Relaxed crystal structures

Mg35Se (P-6m2), relaxed in r2SCAN:
{"group": "P-6m2", "cell": {"a": 9.495, "c": 10.294}, "sites": [["Se", "1a", 0, 0, 0], ["Mg", "1c", "1/3", "2/3", 0], ["Mg", "1e", "2/3", "1/3", 0], ["Mg", "6l", 0.3345, 0.0026, 0], ["Mg", "1b", 0, 0, 0.5], ["Mg", "1d", "1/3", "2/3", 0.5], ["Mg", "1f", "2/3", "1/3", 0.5], ["Mg", "6m", 0.3332, -0.001, 0.5], ["Mg", "6n", 0.1104, 0.8896, 0.2512], ["Mg", "6n", 0.4443, 0.5557, 0.2477], ["Mg", "6n", 0.7775, 0.2225, 0.2501]]}

Mg35Se (Pm), relaxed in r2SCAN:
{"group": "Pm", "cell": {"a": 9.54, "b": 10.268, "c": 9.578, "beta": 119.83}, "sites": [["Mg", "1a", 0, 0, 0], ["Mg", "1a", 0.0013, 0, 0.3311], ["Mg", "1a", 0.0028, 0, 0.667], ["Mg", "1a", 0.3328, 0, 0.9996], ["Mg", "1a", 0.3337, 0, 0.664], ["Mg", "1a", 0.3366, 0, 0.3325], ["Mg", "1a", 0.666, 0, 0.9971], ["Mg", "1a", 0.6673, 0, 0.6634], ["Mg", "1a", 0.6679, 0, 0.332], ["Mg", "1b", 0.0115, 0.5, 0.9951], ["Mg", "1b", 0.0226, 0.5, 0.3585], ["Mg", "1b", 0.3372, 0.5, 0.9993], ["Mg", "1b", 0.3402, 0.5, 0.3337], ["Mg", "1b", 0.343, 0.5, 0.6724], ["Mg", "1b", 0.6696, 0.5, 0.6653], ["Mg", "1b", 0.6741, 0.5, 0.3282], ["Mg", "1b", 0.9981, 0.5, 0.6653], ["Mg", "2c", 0.2235, 0.2494, 0.1114], ["Mg", "2c", 0.2262, 0.2488, 0.4449], ["Mg", "2c", 0.2264, 0.2513, 0.7786], ["Mg", "2c", 0.5545, 0.247, 0.1091], ["Mg", "2c", 0.5566, 0.2483, 0.7764], ["Mg", "2c", 0.5598, 0.2514, 0.4434], ["Mg", "2c", 0.8913, 0.2496, 0.1128], ["Mg", "2c", 0.8915, 0.2478, 0.7775], ["Mg", "2c", 0.8928, 0.2468, 0.4484], ["Se", "1b", 0.7775, 0.5, 0.0676]]}

Mg35P (P-6m2), relaxed in r2SCAN:
{"group": "P-6m2", "cell": {"a": 9.459, "c": 10.245}, "sites": [["P", "1a", 0, 0, 0], ["Mg", "1c", "1/3", "2/3", 0], ["Mg", "1e", "2/3", "1/3", 0], ["Mg", "6l", 0.3299, 0.003, 0], ["Mg", "1b", 0, 0, 0.5], ["Mg", "1d", "1/3", "2/3", 0.5], ["Mg", "1f", "2/3", "1/3", 0.5], ["Mg", "6m", 0.3322, -0.0014, 0.5], ["Mg", "6n", 0.1087, 0.8913, 0.246], ["Mg", "6n", 0.4445, 0.5555, 0.2473], ["Mg", "6n", 0.7773, 0.2227, 0.2507]]}

Mg (P63/mmc), relaxed in PBEsol:
{"group": "P6_3/mmc", "cell": {"a": 3.175, "c": 5.157}, "sites": [["Mg", "2c", "1/3", "2/3", 0.25]]}

Mg35Ir (P-6m2), relaxed in r2SCAN:
{"group": "P-6m2", "cell": {"a": 9.432, "c": 10.109}, "sites": [["Ir", "1a", 0, 0, 0], ["Mg", "1c", "1/3", "2/3", 0], ["Mg", "1e", "2/3", "1/3", 0], ["Mg", "6l", 0.3189, 0.0035, 0], ["Mg", "1b", 0, 0, 0.5], ["Mg", "1d", "1/3", "2/3", 0.5], ["Mg", "1f", "2/3", "1/3", 0.5], ["Mg", "6m", 0.3303, -0.0021, 0.5], ["Mg", "6n", 0.1053, 0.8947, 0.2359], ["Mg", "6n", 0.4451, 0.5549, 0.2471], ["Mg", "6n", 0.7768, 0.2232, 0.2526]]}

Mg35Se (Cm), relaxed in r2SCAN:
{"group": "Cm", "cell": {"a": 16.616, "b": 9.465, "c": 10.316, "beta": 90.63}, "sites": [["Mg", "2a", 0, 0, 0], ["Mg", "2a", 0.0013, 0, 0.5039], ["Mg", "2a", 0.1088, 0, 0.7518], ["Mg", "2a", 0.1111, 0, 0.2525], ["Mg", "2a", 0.3341, 0, 0.0039], ["Mg", "2a", 0.3371, 0, 0.5095], ["Mg", "2a", 0.4433, 0, 0.2509], ["Mg", "2a", 0.668, 0, 0.0038], ["Mg", "2a", 0.6727, 0, 0.4989], ["Mg", "2a", 0.7775, 0, 0.7513], ["Mg", "2a", 0.7796, 0, 0.2511], ["Mg", "4b", 0.0003, 0.3347, 0.0061], ["Mg", "4b", 0.0041, 0.3281, 0.4937], ["Mg", "4b", 0.1118, 0.3334, 0.2533], ["Mg", "4b", 0.1141, 0.3335, 0.7531], ["Mg", "4b", 0.166, 0.1668, 0.0023], ["Mg", "4b", 0.169, 0.1664, 0.5037], ["Mg", "4b", 0.2765, 0.1657, 0.7551], ["Mg", "4b", 0.2778, 0.1663, 0.2542], ["Mg", "4b", 0.3345, 0.3314, 0.0014], ["Mg", "4b", 0.3355, 0.3331, 0.5027], ["Mg", "4b", 0.4423, 0.3312, 0.7526], ["Mg", "4b", 0.4448, 0.3339, 0.2515], ["Se", "2a", 0.4813, 0, 0.6993]]}

Mg35Se (P3m1), relaxed in r2SCAN:
{"group": "P3m1", "cell": {"a": 9.509, "c": 10.341}, "sites": [["Se", "1a", 0, 0, 0.0658], ["Mg", "1b", "1/3", "2/3", -0.0005], ["Mg", "1c", "2/3", "1/3", 0.0007], ["Mg", "6e", 0.3333, 0.0014, -0.0018], ["Mg", "1a", 0, 0, 0.5035], ["Mg", "1b", "1/3", "2/3", 0.4987], ["Mg", "1c", "2/3", "1/3", 0.501], ["Mg", "6e", 0.334, 0, 0.499], ["Mg", "3d", 0.1139, 0.8861, 0.2548], ["Mg", "3d", 0.4447, 0.5553, 0.2466], ["Mg", "3d", 0.7761, 0.2239, 0.25], ["Mg", "3d", 0.1104, 0.8896, 0.7468], ["Mg", "3d", 0.4442, 0.5558, 0.7508], ["Mg", "3d", 0.7786, 0.2214, 0.7504]]}
